Relaxed crystal structures

Ta2NbC3 (Immm), relaxed in r2SCAN:
{"group": "Immm", "cell": {"a": 3.159, "b": 9.486, "c": 4.468}, "sites": [["Nb", "2a", 0, 0, 0], ["Ta", "4g", 0, 0.3349, 0], ["C", "2c", 0.5, 0.5, 0], ["C", "4h", 0, 0.3303, 0.5]]}

Ta2WC3 (P63/mmc), relaxed in r2SCAN:
{"group": "P6_3/mmc", "cell": {"a": 3.081, "c": 15.786}, "sites": [["W", "2b", 0, 0, 0.25], ["Ta", "4f", "1/3", "2/3", 0.0801], ["C", "4f", "2/3", "1/3", 0.1678], ["C", "2a", 0, 0, 0]]}

Ta8Nb4N12H (Amm2), no spin, relaxed in r2SCAN:
{"group": "Amm2", "cell": {"a": 11.265, "b": 8.899, "c": 5.14}, "sites": [["Ta", "4d", 0, 0.1716, 0], ["Ta", "4e", 0.5, 0.166, 0.0064], ["Ta", "8f", 0.2515, 0.166, 0.6717], ["Nb", "2a", 0, 0, 0.5171], ["Nb", "2b", 0.5, 0, 0.5044], ["Nb", "4c", 0.2505, 0, 0.1734], ["N", "4c", 0.1253, 0, 0.8377], ["N", "4c", 0.3751, 0, 0.8394], ["N", "8f", 0.1252, 0.1707, 0.3396], ["N", "8f", 0.3752, 0.1702, 0.3388], ["H", "2a", 0, 0, 0.1736]]}

Ta2NbN3 (Cmcm), relaxed in r2SCAN:
{"group": "Cmcm", "cell": {"a": 8.869, "b": 5.121, "c": 5.611}, "sites": [["Nb", "4c", 0, 0.3347, 0.25], ["Ta", "8g", 0.3341, 0.3326, 0.25], ["N", "4a", 0, 0, 0], ["N", "8e", 0.3296, 0, 0]]}

Ta2NbC3 (I4/mmm), relaxed in r2SCAN:
{"group": "I4/mmm", "cell": {"a": 3.158, "c": 13.43}, "sites": [["Nb", "2a", 0, 0, 0], ["Ta", "4e", 0, 0, 0.3363], ["C", "2b", 0, 0, 0.5], ["C", "4e", 0, 0, 0.1687]]}

Ta2MoC3 (I4/mmm), relaxed in r2SCAN:
{"group": "I4/mmm", "cell": {"a": 3.13, "c": 13.342}, "sites": [["Mo", "2a", 0, 0, 0], ["Ta", "4e", 0, 0, 0.3384], ["C", "2b", 0, 0, 0.5], ["C", "4e", 0, 0, 0.1685]]}

TiTa2C3 (I4/mmm), relaxed in r2SCAN:
{"group": "I4/mmm", "cell": {"a": 3.129, "c": 13.264}, "sites": [["Ti", "2a", 0, 0, 0], ["Ta", "4e", 0, 0, 0.3374], ["C", "2b", 0, 0, 0.5], ["C", "4e", 0, 0, 0.1653]]}

Ta2NbC3 (Cmcm), relaxed in r2SCAN:
{"group": "Cmcm", "cell": {"a": 9.382, "b": 5.416, "c": 10.512}, "sites": [["Ta", "4a", 0, 0, 0], ["Ta", "8e", 0.333, 0, 0], ["Ta", "4c", 0, 0.6665, 0.25], ["Nb", "8g", 0.3334, 0.6666, 0.25], ["C", "8f", 0, 0.335, 0.1202], ["C", "16h", 0.3342, 0.3325, 0.12]]}
